Relaxed structures from a DFT study of interstitial Se inside the layer in free-standing monolayer GaSe

They can include metastable forms and reference structures, such as a clean host or a free molecule. Learned potentials proposed many of the starting structures, and made any amorphous part.

A slab (Ga72Se73, charge +1, net moment 1 μB), relaxed in r2SCAN+rVV10:
145
Lattice="22.5035 0 0 -11.2517 19.4886 0 0 0 21" pbc="T T F"
Se -9.183 18.324 7.671
Se 9.19 18.326 7.699
Se 0.002 2.317 7.867
Se 7.508 2.173 8.106
Se 11.253 2.168 8.125
Se 15 2.171 8.115
Se 5.631 5.41 8.113
Se 9.38 5.418 8.122
Se 13.126 5.418 8.121
Se 16.876 5.413 8.115
Se -3.745 8.654 8.115
Se 0.002 8.656 8.113
Se 3.751 8.654 8.119
Se 7.505 8.665 8.126
Se 11.25 8.666 8.121
Se 15.002 8.663 8.122
Se -5.615 11.901 8.139
Se -1.867 11.898 8.121
Se 1.875 11.9 8.124
Se 5.627 11.905 8.127
Se 9.378 11.921 8.107
Se 13.118 11.917 8.126
Se -3.722 15.149 8.122
Se 3.738 15.15 8.122
Se 7.486 15.144 8.117
Se 0.004 15.153 8.118
Se -1.869 18.407 8.115
Se 1.877 18.405 8.124
Se 3.748 2.151 8.177
Se 18.758 2.155 8.175
Se -1.877 5.401 8.156
Se 1.882 5.401 8.151
Se -7.491 15.158 8.206
Se 11.236 15.223 8.247
Se -5.625 18.419 8.197
Se 5.639 18.409 8.199
Ga 11.255 19.461 8.305
Ga 7.535 0.027 9.287
Ga 11.254 0.004 9.283
Ga 14.986 0.017 9.286
Ga -1.838 3.215 9.275
Ga 1.841 3.217 9.276
Ga 5.652 3.257 9.288
Ga 9.379 3.255 9.283
Ga 13.125 3.256 9.283
Ga 16.857 3.259 9.287
Ga 0.005 6.505 9.288
Ga 3.769 6.497 9.286
Ga 7.505 6.497 9.283
Ga 11.252 6.501 9.284
Ga 14.999 6.496 9.283
Ga 18.74 6.497 9.286
Ga -1.869 9.732 9.283
Ga 1.877 9.734 9.283
Ga 5.624 9.738 9.284
Ga 13.123 9.739 9.283
Ga 16.885 9.723 9.285
Ga 9.379 9.755 9.282
Ga -3.729 12.982 9.283
Ga 0.005 12.988 9.284
Ga 3.749 12.983 9.283
Ga 7.503 12.988 9.284
Ga 11.238 12.987 9.289
Ga 15.002 12.964 9.28
Ga -5.576 16.231 9.282
Ga -1.853 16.247 9.284
Ga 1.872 16.238 9.283
Ga 5.615 16.207 9.283
Ga -9.371 16.396 9.254
Ga 9.306 16.368 9.267
Ga -7.613 19.439 9.259
Ga 7.611 19.443 9.26
Se 11.327 18.681 10.5
Ga 7.535 0.027 11.713
Ga 11.254 0.004 11.716
Ga 14.986 0.017 11.713
Ga -1.838 3.215 11.725
Ga 1.841 3.217 11.725
Ga 5.652 3.257 11.713
Ga 9.379 3.255 11.717
Ga 13.125 3.256 11.717
Ga 16.857 3.26 11.713
Ga 0.005 6.505 11.713
Ga 3.769 6.497 11.714
Ga 7.505 6.497 11.717
Ga 11.252 6.501 11.715
Ga 14.999 6.496 11.717
Ga 18.74 6.497 11.714
Ga -1.869 9.732 11.717
Ga 1.877 9.734 11.716
Ga 5.624 9.738 11.715
Ga 13.123 9.74 11.716
Ga 16.885 9.724 11.715
Ga 9.379 9.755 11.717
Ga -3.729 12.983 11.716
Ga 0.005 12.988 11.716
Ga 3.749 12.983 11.716
Ga 7.503 12.989 11.714
Ga 11.238 12.988 11.71
Ga 15.002 12.964 11.72
Ga -5.576 16.231 11.718
Ga -1.853 16.247 11.716
Ga 1.872 16.238 11.716
Ga 5.615 16.207 11.715
Ga -9.371 16.398 11.743
Ga 9.306 16.368 11.732
Ga -7.614 19.439 11.742
Ga 7.61 19.443 11.739
Ga 11.255 19.461 12.695
Se 3.748 2.152 12.824
Se 18.757 2.155 12.825
Se -1.877 5.401 12.845
Se 1.882 5.401 12.849
Se -7.492 15.159 12.792
Se 11.236 15.224 12.751
Se -5.625 18.419 12.803
Se 5.638 18.409 12.8
Se 7.508 2.173 12.894
Se 11.253 2.168 12.875
Se 15 2.171 12.884
Se 5.631 5.41 12.887
Se 9.38 5.418 12.878
Se 13.126 5.418 12.878
Se 16.876 5.413 12.884
Se -3.745 8.655 12.885
Se 0.002 8.656 12.887
Se 3.751 8.654 12.881
Se 7.506 8.665 12.873
Se 11.25 8.666 12.878
Se 15.001 8.664 12.877
Se -5.616 11.901 12.861
Se -1.867 11.898 12.879
Se 1.876 11.9 12.875
Se 5.628 11.905 12.872
Se 9.378 11.921 12.891
Se 13.118 11.918 12.873
Se -3.722 15.149 12.878
Se 3.738 15.15 12.877
Se 7.486 15.144 12.882
Se 0.004 15.153 12.881
Se -1.869 18.407 12.885
Se 1.877 18.404 12.875
Se 0.002 2.317 13.134
Se -9.183 18.323 13.329
Se 9.189 18.325 13.301

A slab (Ga72Se73, charge +1, net moment 1 μB), relaxed in rev-vdW-DF2:
145
Lattice="22.7553 0 0 -11.3777 19.7067 0 0 0 21" pbc="T T F"
Se -9.293 18.529 7.654
Se 9.294 18.527 7.654
Se 0.002 2.36 7.824
Se 3.787 2.182 8.142
Se 7.589 2.2 8.078
Se 11.377 2.197 8.089
Se 15.167 2.2 8.084
Se 18.97 2.181 8.143
Se -1.9 5.466 8.119
Se 1.901 5.467 8.117
Se 5.692 5.476 8.08
Se 9.484 5.482 8.088
Se 13.271 5.482 8.087
Se 17.063 5.476 8.081
Se -3.79 8.754 8.082
Se 0 8.756 8.078
Se 3.79 8.754 8.083
Se 7.589 8.764 8.092
Se 11.376 8.766 8.089
Se 15.166 8.764 8.091
Se -5.686 12.038 8.104
Se -1.891 12.034 8.088
Se 1.892 12.034 8.089
Se 5.687 12.037 8.098
Se 9.487 12.055 8.076
Se 13.264 12.055 8.083
Se -7.58 15.326 8.135
Se -3.772 15.322 8.096
Se -0.001 15.324 8.081
Se 3.773 15.321 8.096
Se 7.571 15.316 8.106
Se -1.894 18.615 8.087
Se 1.894 18.614 8.091
Se 11.37 15.392 8.195
Se -5.701 18.624 8.174
Se 5.704 18.62 8.178
Ga 11.379 19.694 8.282
Ga -7.706 19.665 9.246
Ga 7.712 19.663 9.247
Ga 7.61 0.027 9.273
Ga 11.376 0.01 9.27
Ga 15.149 0.023 9.271
Ga -1.858 3.258 9.261
Ga 1.861 3.261 9.261
Ga 5.712 3.3 9.274
Ga 9.485 3.297 9.269
Ga 13.269 3.298 9.269
Ga 17.047 3.299 9.274
Ga 0.001 6.582 9.273
Ga 3.809 6.574 9.272
Ga 7.589 6.573 9.269
Ga 11.377 6.578 9.27
Ga 15.165 6.573 9.269
Ga 18.947 6.574 9.272
Ga -1.894 9.843 9.269
Ga 1.894 9.844 9.269
Ga 5.685 9.843 9.27
Ga 17.07 9.839 9.27
Ga 9.484 9.865 9.269
Ga 13.268 9.861 9.269
Ga -3.78 13.126 9.269
Ga 0.001 13.135 9.27
Ga 3.785 13.125 9.269
Ga 7.59 13.126 9.269
Ga 11.371 13.14 9.277
Ga 15.162 13.122 9.268
Ga -5.663 16.401 9.268
Ga -1.88 16.428 9.27
Ga 1.882 16.425 9.27
Ga 5.672 16.392 9.267
Ga -9.465 16.562 9.251
Ga 9.435 16.55 9.252
Se 11.36 18.883 10.5
Ga 7.609 0.027 11.727
Ga 11.376 0.011 11.729
Ga 15.15 0.022 11.728
Ga -1.859 3.257 11.738
Ga 1.861 3.26 11.738
Ga 5.712 3.3 11.726
Ga 9.485 3.297 11.73
Ga 13.269 3.298 11.729
Ga 17.048 3.299 11.726
Ga 0.001 6.582 11.724
Ga 3.809 6.574 11.726
Ga 7.589 6.574 11.73
Ga 11.377 6.578 11.728
Ga 15.166 6.573 11.729
Ga 18.947 6.574 11.726
Ga -1.894 9.843 11.729
Ga 1.895 9.844 11.729
Ga 5.685 9.843 11.728
Ga 17.07 9.839 11.728
Ga 9.485 9.866 11.73
Ga 13.268 9.861 11.729
Ga -3.78 13.127 11.729
Ga 0.001 13.135 11.728
Ga 3.785 13.125 11.729
Ga 7.59 13.126 11.729
Ga 11.371 13.142 11.723
Ga 15.162 13.122 11.73
Ga -5.664 16.402 11.731
Ga -1.88 16.428 11.728
Ga 1.882 16.425 11.728
Ga 5.672 16.392 11.732
Ga -9.466 16.563 11.747
Ga 9.437 16.551 11.748
Ga -7.706 19.665 11.754
Ga 7.712 19.663 11.754
Ga 11.379 19.695 12.718
Se 11.37 15.393 12.807
Se -5.701 18.624 12.827
Se 5.704 18.619 12.823
Se 3.788 2.182 12.858
Se 7.59 2.2 12.921
Se 11.377 2.197 12.909
Se 15.167 2.199 12.915
Se 18.97 2.181 12.859
Se -1.9 5.466 12.878
Se 1.901 5.467 12.881
Se 5.692 5.476 12.918
Se 9.484 5.482 12.911
Se 13.271 5.482 12.911
Se 17.063 5.476 12.917
Se -3.79 8.754 12.916
Se 0 8.756 12.919
Se 3.79 8.754 12.915
Se 7.589 8.764 12.907
Se 11.377 8.766 12.91
Se 15.166 8.764 12.907
Se -5.686 12.038 12.894
Se -1.891 12.034 12.909
Se 1.892 12.034 12.909
Se 5.687 12.037 12.9
Se 9.487 12.056 12.923
Se 13.264 12.056 12.915
Se -7.58 15.327 12.863
Se -3.772 15.322 12.902
Se -0.001 15.324 12.916
Se 3.773 15.321 12.901
Se 7.572 15.317 12.893
Se -1.894 18.615 12.912
Se 1.894 18.614 12.907
Se 0.002 2.36 13.175
Se -9.293 18.529 13.346
Se 9.294 18.527 13.346

A slab (Ga72Se73), relaxed in rev-vdW-DF2:
145
Lattice="22.7553 0 0 -11.3777 19.7067 0 0 0 21" pbc="T T F"
Se 9.305 18.51 7.627
Se 0.03 2.388 7.74
Se -9.296 18.54 7.739
Se 3.796 2.192 8.145
Se 7.595 2.196 8.081
Se 11.386 2.189 8.097
Se 15.181 2.181 8.085
Se -1.896 5.452 8.131
Se 1.908 5.469 8.136
Se 5.7 5.479 8.081
Se 9.49 5.479 8.093
Se 13.28 5.473 8.095
Se 17.073 5.46 8.082
Se -3.794 8.75 8.093
Se -0.004 8.756 8.082
Se 3.79 8.758 8.088
Se 7.588 8.766 8.096
Se 11.38 8.764 8.094
Se 15.17 8.758 8.1
Se -5.696 12.046 8.092
Se -1.906 12.037 8.096
Se 1.886 12.033 8.094
Se 5.682 12.04 8.092
Se 9.48 12.056 8.083
Se 13.265 12.055 8.081
Se -7.605 15.339 8.13
Se -3.797 15.325 8.081
Se -0.013 15.323 8.094
Se 3.767 15.313 8.084
Se 7.558 15.319 8.098
Se -5.688 18.624 8.135
Se -1.898 18.61 8.088
Se 1.89 18.607 8.093
Se 5.667 18.592 8.098
Se 18.998 2.148 8.175
Se 11.358 15.379 8.175
Ga 0.021 0.013 8.293
Ga 9.43 16.552 9.246
Ga 7.671 19.597 9.244
Ga 7.604 0.016 9.276
Ga -1.801 3.215 9.26
Ga 1.841 3.244 9.256
Ga 5.72 3.302 9.276
Ga 9.491 3.289 9.271
Ga 13.29 3.28 9.271
Ga 17.067 3.277 9.277
Ga -0.005 6.58 9.277
Ga 3.816 6.578 9.276
Ga 7.594 6.575 9.271
Ga 11.386 6.574 9.272
Ga 15.181 6.561 9.271
Ga 18.954 6.561 9.276
Ga -1.899 9.846 9.272
Ga 1.89 9.845 9.271
Ga -5.686 9.855 9.272
Ga 5.684 9.856 9.271
Ga 9.485 9.869 9.27
Ga 13.273 9.866 9.27
Ga -3.8 13.14 9.271
Ga -0.008 13.133 9.272
Ga 3.782 13.132 9.271
Ga 7.579 13.14 9.273
Ga 11.372 13.142 9.275
Ga 15.158 13.134 9.275
Ga -5.681 16.412 9.276
Ga -1.907 16.42 9.271
Ga 1.886 16.416 9.271
Ga 5.659 16.404 9.271
Ga -9.495 16.54 9.259
Ga -7.648 19.679 9.255
Ga -0.001 19.701 9.272
Ga 3.791 19.7 9.274
Se 10.743 19.342 10.501
Ga 7.605 0.016 11.726
Ga -1.8 3.215 11.744
Ga 1.84 3.245 11.749
Ga 5.72 3.302 11.726
Ga 9.491 3.289 11.731
Ga 13.29 3.28 11.731
Ga 17.068 3.277 11.726
Ga -0.005 6.58 11.727
Ga 3.816 6.578 11.726
Ga 7.594 6.575 11.73
Ga 11.387 6.574 11.729
Ga 15.181 6.561 11.731
Ga 18.954 6.561 11.728
Ga -1.898 9.846 11.731
Ga 1.89 9.845 11.731
Ga -5.686 9.855 11.73
Ga 5.684 9.856 11.729
Ga 9.485 9.869 11.73
Ga 13.273 9.866 11.731
Ga -3.8 13.14 11.731
Ga -0.008 13.133 11.729
Ga 3.782 13.132 11.73
Ga 7.579 13.14 11.727
Ga 11.372 13.142 11.724
Ga 15.159 13.134 11.727
Ga -5.681 16.412 11.726
Ga -1.906 16.42 11.73
Ga 1.886 16.416 11.73
Ga 5.659 16.405 11.729
Ga -9.494 16.541 11.743
Ga -7.648 19.678 11.748
Ga 0 19.701 11.73
Ga 3.792 19.7 11.728
Ga 9.431 16.553 11.755
Ga 7.674 19.597 11.753
Ga 0.022 0.014 12.708
Se 18.998 2.147 12.826
Se 11.359 15.378 12.826
Se 3.797 2.192 12.858
Se 7.595 2.196 12.92
Se 11.386 2.189 12.904
Se 15.182 2.181 12.917
Se -1.896 5.453 12.873
Se 1.908 5.47 12.868
Se 5.7 5.479 12.92
Se 9.49 5.479 12.908
Se 13.28 5.473 12.907
Se 17.073 5.46 12.921
Se -3.794 8.751 12.911
Se -0.004 8.757 12.921
Se 3.791 8.758 12.914
Se 7.589 8.766 12.904
Se 11.38 8.764 12.906
Se 15.17 8.758 12.902
Se -5.696 12.046 12.91
Se -1.906 12.038 12.906
Se 1.887 12.034 12.907
Se 5.682 12.041 12.907
Se 9.48 12.057 12.916
Se 13.265 12.055 12.919
Se -7.604 15.339 12.872
Se -3.796 15.325 12.921
Se -0.013 15.323 12.907
Se 3.768 15.313 12.917
Se 7.559 15.319 12.901
Se -5.687 18.624 12.867
Se -1.898 18.61 12.913
Se 1.891 18.607 12.908
Se 5.669 18.593 12.901
Se 0.031 2.389 13.265
Se -9.294 18.539 13.264
Se 9.305 18.51 13.373

A slab (Ga72Se73, charge -1, net moment 1 μB), relaxed in rev-vdW-DF2:
145
Lattice="22.7553 0 0 -11.3777 19.7067 0 0 0 21" pbc="T T F"
Se 9.307 18.51 7.622
Se 0.033 2.387 7.733
Se -9.294 18.541 7.737
Se 3.8 2.193 8.146
Se 7.598 2.196 8.084
Se 11.387 2.189 8.1
Se 15.181 2.18 8.086
Se -1.895 5.455 8.128
Se 1.91 5.474 8.132
Se 5.702 5.481 8.083
Se 9.492 5.48 8.096
Se 13.281 5.473 8.097
Se 17.074 5.461 8.082
Se -3.793 8.753 8.092
Se -0.003 8.759 8.081
Se 3.791 8.76 8.088
Se 7.589 8.767 8.099
Se 11.381 8.765 8.097
Se 15.171 8.76 8.102
Se -5.694 12.047 8.094
Se -1.905 12.039 8.098
Se 1.886 12.034 8.096
Se 5.681 12.041 8.094
Se 9.479 12.058 8.087
Se 13.267 12.056 8.085
Se -7.601 15.338 8.133
Se -3.794 15.325 8.085
Se -0.013 15.324 8.097
Se 3.766 15.312 8.086
Se 7.555 15.318 8.099
Se -5.682 18.623 8.136
Se -1.896 18.61 8.09
Se 1.89 18.607 8.095
Se 5.664 18.59 8.097
Se 18.999 2.146 8.176
Se 11.359 15.381 8.18
Ga 0.02 0.012 8.28
Ga 9.429 16.56 9.248
Ga 7.676 19.592 9.244
Ga 7.606 0.015 9.278
Ga -1.795 3.213 9.256
Ga 1.839 3.246 9.252
Ga 5.721 3.303 9.275
Ga 9.492 3.289 9.272
Ga 13.292 3.279 9.272
Ga 17.07 3.276 9.274
Ga -0.004 6.581 9.273
Ga 3.816 6.58 9.275
Ga 7.595 6.576 9.272
Ga 11.388 6.575 9.274
Ga 15.183 6.562 9.271
Ga 18.956 6.562 9.273
Ga -1.898 9.846 9.271
Ga 1.89 9.846 9.271
Ga -5.684 9.856 9.272
Ga 5.684 9.857 9.272
Ga 9.486 9.871 9.272
Ga 13.274 9.868 9.272
Ga -3.799 13.14 9.273
Ga -0.008 13.134 9.274
Ga 3.783 13.132 9.272
Ga 7.577 13.143 9.273
Ga 11.372 13.145 9.277
Ga 15.161 13.136 9.277
Ga -5.68 16.413 9.278
Ga -1.906 16.421 9.274
Ga 1.886 16.417 9.273
Ga 5.658 16.405 9.27
Ga -9.493 16.545 9.261
Ga -7.646 19.677 9.255
Ga 0.001 19.701 9.274
Ga 3.793 19.697 9.273
Se 10.75 19.349 10.5
Ga 7.607 0.015 11.73
Ga -1.796 3.213 11.742
Ga 1.84 3.246 11.748
Ga 5.721 3.303 11.728
Ga 9.492 3.289 11.734
Ga 13.292 3.279 11.733
Ga 17.07 3.276 11.724
Ga -0.004 6.581 11.724
Ga 3.816 6.58 11.727
Ga 7.595 6.576 11.733
Ga 11.388 6.575 11.732
Ga 15.183 6.561 11.733
Ga 18.956 6.562 11.727
Ga -1.897 9.846 11.733
Ga 1.89 9.846 11.732
Ga -5.684 9.856 11.733
Ga 5.684 9.857 11.732
Ga 9.486 9.871 11.733
Ga 13.274 9.868 11.734
Ga -3.799 13.14 11.735
Ga -0.007 13.133 11.733
Ga 3.783 13.132 11.732
Ga 7.577 13.142 11.73
Ga 11.372 13.144 11.727
Ga 15.161 13.135 11.731
Ga -5.68 16.413 11.73
Ga -1.906 16.421 11.735
Ga 1.886 16.416 11.733
Ga 5.658 16.405 11.73
Ga -9.492 16.545 11.748
Ga 0.001 19.701 11.734
Ga 3.793 19.697 11.73
Ga 9.427 16.556 11.759
Ga 7.677 19.592 11.755
Ga -7.646 19.677 11.751
Ga 0.019 0.012 12.72
Se 19 2.145 12.821
Se 11.358 15.38 12.826
Se 3.799 2.194 12.857
Se 7.597 2.197 12.922
Se 11.388 2.189 12.906
Se 15.183 2.18 12.916
Se -1.895 5.454 12.87
Se 1.909 5.474 12.867
Se 5.701 5.481 12.921
Se 9.492 5.48 12.91
Se 13.282 5.473 12.908
Se 17.075 5.46 12.919
Se -3.792 8.751 12.911
Se -0.003 8.757 12.92
Se 3.791 8.76 12.915
Se 7.589 8.767 12.905
Se 11.38 8.765 12.908
Se 15.172 8.758 12.903
Se -5.694 12.046 12.913
Se -1.904 12.037 12.908
Se 1.887 12.033 12.909
Se 5.682 12.041 12.91
Se 9.479 12.058 12.918
Se 13.266 12.056 12.922
Se -7.601 15.338 12.876
Se -3.794 15.325 12.924
Se -0.012 15.323 12.91
Se 3.767 15.312 12.918
Se 7.553 15.317 12.904
Se -5.682 18.623 12.872
Se -1.896 18.61 12.918
Se 1.891 18.607 12.911
Se 5.666 18.59 12.904
Se 0.032 2.387 13.265
Se -9.296 18.542 13.268
Se 9.306 18.511 13.378

A slab (Ga72Se73, charge -2), relaxed in rev-vdW-DF2:
145
Lattice="22.7553 0 0 -11.3777 19.7067 0 0 0 21" pbc="T T F"
Se 9.084 18.382 7.618
Se 0.11 2.333 7.863
Se -9.304 18.64 7.865
Se 1.956 5.63 7.991
Se -5.521 18.584 7.988
Se 3.887 2.244 8.076
Se 7.652 2.201 8.091
Se 11.415 2.19 8.132
Se 15.187 2.171 8.126
Se -1.882 5.45 8.12
Se 5.732 5.526 8.091
Se 9.513 5.492 8.122
Se 13.293 5.476 8.129
Se 17.083 5.452 8.106
Se -3.793 8.754 8.105
Se -0.009 8.777 8.099
Se 3.814 8.797 8.109
Se 7.604 8.79 8.132
Se 11.389 8.775 8.129
Se 15.174 8.761 8.127
Se -5.693 12.046 8.105
Se -1.905 12.038 8.11
Se 1.879 12.037 8.122
Se 5.662 12.02 8.121
Se 9.474 12.067 8.125
Se 13.263 12.069 8.106
Se 7.502 15.239 8.124
Se -3.78 15.31 8.099
Se -0.014 15.315 8.121
Se 3.743 15.299 8.125
Se -7.601 15.354 8.119
Se -1.851 18.611 8.108
Se 1.864 18.6 8.12
Se 5.572 18.584 8.123
Se 19.016 2.125 8.174
Se 11.348 15.408 8.177
Ga 1.913 3.399 9.136
Ga -7.472 19.662 9.133
Ga -1.727 3.17 9.225
Ga 5.754 3.321 9.246
Ga 0.027 6.564 9.245
Ga -5.679 16.447 9.244
Ga -9.496 16.629 9.227
Ga 9.365 16.587 9.197
Ga 7.67 19.526 9.196
Ga 17.118 3.245 9.284
Ga 9.518 3.293 9.292
Ga 13.316 3.278 9.305
Ga -3.766 6.548 9.273
Ga 3.81 6.606 9.268
Ga 7.611 6.596 9.292
Ga 11.404 6.584 9.302
Ga 15.204 6.559 9.293
Ga -1.901 9.85 9.285
Ga 1.891 9.846 9.287
Ga -5.677 9.861 9.286
Ga 5.688 9.865 9.311
Ga 9.497 9.893 9.305
Ga 13.282 9.889 9.293
Ga -3.798 13.135 9.285
Ga -0.015 13.129 9.297
Ga 3.776 13.123 9.305
Ga 7.544 13.121 9.315
Ga -7.59 13.173 9.273
Ga 11.369 13.203 9.284
Ga -1.905 16.421 9.287
Ga 1.875 16.415 9.305
Ga 5.654 16.402 9.284
Ga -3.749 19.703 9.267
Ga 0.01 19.7 9.311
Ga 3.758 19.679 9.315
Ga 1.23 0.713 9.681
Se 10.604 19.26 10.279
Ga 3.696 0.03 11.596
Ga 1.874 3.192 11.601
Ga -1.804 3.194 11.693
Ga 5.726 3.305 11.694
Ga 9.499 3.287 11.749
Ga 17.095 3.252 11.734
Ga -3.776 6.547 11.726
Ga 0.035 6.535 11.707
Ga 3.777 6.552 11.726
Ga 7.597 6.583 11.749
Ga -1.9 9.84 11.742
Ga 1.886 9.832 11.746
Ga -5.678 9.86 11.744
Ga -3.806 13.142 11.742
Ga -7.596 13.163 11.726
Ga 11.363 13.179 11.734
Ga -1.919 16.424 11.746
Ga 5.646 16.396 11.746
Ga -9.514 16.548 11.694
Ga -5.701 16.471 11.707
Ga 9.378 16.535 11.711
Ga 7.631 19.561 11.71
Ga -3.816 19.701 11.726
Ga 13.304 3.277 11.764
Ga 11.397 6.58 11.759
Ga 15.2 6.559 11.753
Ga 5.678 9.848 11.766
Ga 9.49 9.884 11.764
Ga 13.28 9.885 11.753
Ga -0.02 13.126 11.754
Ga 3.773 13.118 11.764
Ga 7.554 13.119 11.766
Ga 1.87 16.415 11.764
Ga -0.01 19.699 11.765
Ga 3.76 19.689 11.765
Ga 11.222 19.616 12.505
Se 19.008 2.119 12.824
Se 3.811 2.2 12.798
Se 11.339 15.402 12.825
Se 7.597 2.194 12.905
Se 11.391 2.193 12.934
Se 15.19 2.182 12.945
Se -1.877 5.436 12.855
Se 1.909 5.444 12.885
Se 5.699 5.482 12.905
Se 9.496 5.482 12.927
Se 13.292 5.478 12.932
Se 17.091 5.452 12.925
Se -3.792 8.743 12.919
Se -0.009 8.731 12.905
Se 3.784 8.739 12.924
Se 7.595 8.768 12.934
Se 11.39 8.772 12.932
Se 15.177 8.763 12.917
Se -1.916 12.032 12.925
Se 1.869 12.02 12.931
Se -5.702 12.052 12.918
Se 9.485 12.063 12.945
Se 13.267 12.076 12.925
Se -3.821 15.334 12.905
Se -0.033 15.316 12.93
Se 3.746 15.301 12.941
Se 7.525 15.287 12.929
Se -7.609 15.363 12.855
Se -5.711 18.64 12.882
Se -1.918 18.614 12.923
Se 5.625 18.579 12.926
Se 5.658 12.019 12.959
Se 1.86 18.597 12.959
Se 0.052 2.309 13.111
Se -9.351 18.598 13.112
Se 9.198 18.449 13.382
